Relaxed point defects in KTaO3 (Pm-3m)

Each is one defect in a periodic cell, named by the atoms that it adds and removes. Nearby atoms may have rearranged, and its site needn't be the most stable one. Unless it was free, the lattice is the bulk crystal's, which may come from another functional.

Ta in place of one O atom (K12O35Ta13, charge +1, atomic moments summing to 1.8 μB), loosely relaxed in r2SCAN:
60
Lattice="3.9901 7.9802 3.9901 3.9901 3.9901 -7.9802 -3.9901 7.9802 -3.9901" pbc="T T T"
Ta -0.004 12.124 -9.97
O 2.014 6.023 -7.99
K 0.006 8.019 -7.969
O -1.931 10.049 -7.989
O 1.965 10.009 -7.973
K 3.97 11.999 -7.986
O 1.976 13.998 -7.965
K 0.023 11.998 -7.346
Ta 1.957 6.081 -5.998
O 2.108 7.992 -5.99
O 5.867 7.991 -5.981
Ta -1.998 9.996 -5.983
Ta 2.029 10.008 -5.951
O 3.988 10 -5.98
Ta 2.01 14.013 -5.958
O 3.994 14.024 -5.985
O 1.972 15.965 -5.969
O 3.989 17.912 -6
O 0.019 9.934 -5.906
O 2.057 11.985 -5.916
K 0.015 4.004 -3.996
O -2.036 6.035 -3.993
O 2.031 6.013 -3.986
K -0.014 7.991 -3.981
O -2.051 9.979 -3.985
O 2.018 9.964 -3.982
O 6.009 10.008 -3.999
K 0 11.983 -3.967
K 4.008 11.985 -3.985
O 2.039 13.978 -3.983
K 3.992 7.993 -3.947
O -0.022 13.908 -2.071
O 2.034 15.966 -2.062
O -1.961 3.995 -2.008
Ta -1.966 5.962 -1.995
O 0.014 5.982 -2.014
Ta 1.977 6.034 -1.99
O -1.937 7.996 -1.963
O 1.99 7.987 -1.973
O 0.008 9.916 -2.019
Ta 1.995 9.992 -1.992
O 3.973 9.956 -1.978
Ta 5.952 9.952 -2.001
Ta -1.956 10.072 -1.986
O 1.979 11.969 -2.001
O 5.92 11.987 -2.035
O 3.971 13.893 -1.967
Ta 2.013 13.954 -2.012
O 1.976 4.001 -1.936
O 3.997 6.038 -1.904
K -0.005 4.007 -0.044
O 1.95 5.992 0.004
K 3.983 7.998 -0.023
O 1.964 10.01 -0.01
K -0.006 12.009 -0.015
O 1.94 8 1.932
O 3.997 10.012 1.909
Ta 1.966 6.02 1.961
Ta 1.969 10.023 1.963
K 3.979 7.985 3.365

Ta in place of one O atom (K12O35Ta13, charge +2, atomic moments summing to 0.9 μB), loosely relaxed in r2SCAN:
60
Lattice="3.9901 7.9802 3.9901 3.9901 3.9901 -7.9802 -3.9901 7.9802 -3.9901" pbc="T T T"
O -0.038 10.298 -9.925
O 1.806 12.041 -9.932
K -0.022 8.062 -8.006
O 1.999 9.999 -7.966
K 3.96 11.985 -8.008
O 1.863 13.926 -7.985
K 0.122 11.772 -7.169
Ta 1.87 6.134 -6.2
O 3.997 14.006 -6.065
O 2.081 8.013 -5.956
O 5.899 8.003 -6.019
Ta -2.008 9.927 -5.976
O 4.01 9.988 -5.991
Ta 5.99 10.029 -5.95
Ta 2.043 13.976 -5.974
O 2.053 15.993 -5.995
O 5.912 16.035 -6.045
O -0.05 5.922 -5.867
Ta 2.08 9.969 -5.945
O 2.109 11.986 -5.872
O 0.023 13.976 -5.873
O -0.005 9.85 -5.845
Ta 3.731 4.553 -5.495
O 2.542 5.665 -4.234
O 5.943 14.1 -4.1
O 2.025 2.069 -3.995
K 0.042 4.013 -4.008
K -0.021 7.976 -3.983
K 4.005 7.969 -3.97
O 6.008 9.942 -4.018
O -2.069 9.987 -3.996
O 2.035 9.971 -3.988
K 0.015 11.963 -3.95
K 3.987 11.982 -4.004
O 2.065 13.999 -3.981
O 5.929 11.971 -2.242
O -0.006 6.042 -2.089
O 2.025 7.939 -2.103
O -0.03 13.94 -2.054
O 1.953 4.005 -1.954
Ta -1.964 5.999 -2.013
O 0.012 9.874 -1.982
Ta 5.94 9.945 -1.992
Ta 1.993 9.962 -2.027
O 4.001 9.972 -1.994
Ta -1.944 10.094 -2.049
O 1.955 11.949 -2.012
Ta 1.985 13.934 -2.011
O 1.956 15.961 -2.039
Ta 2.048 5.98 -1.908
K -0.003 4.025 -0.064
O 2.007 9.972 -0.052
O 1.961 6.011 -0.031
K 4.001 7.987 -0.01
K -0.004 11.989 -0.03
O 1.922 14.02 0.002
Ta 1.99 10.005 1.888
O 3.971 10.011 1.947
O 1.972 8.011 1.969
K 3.997 7.96 3.701
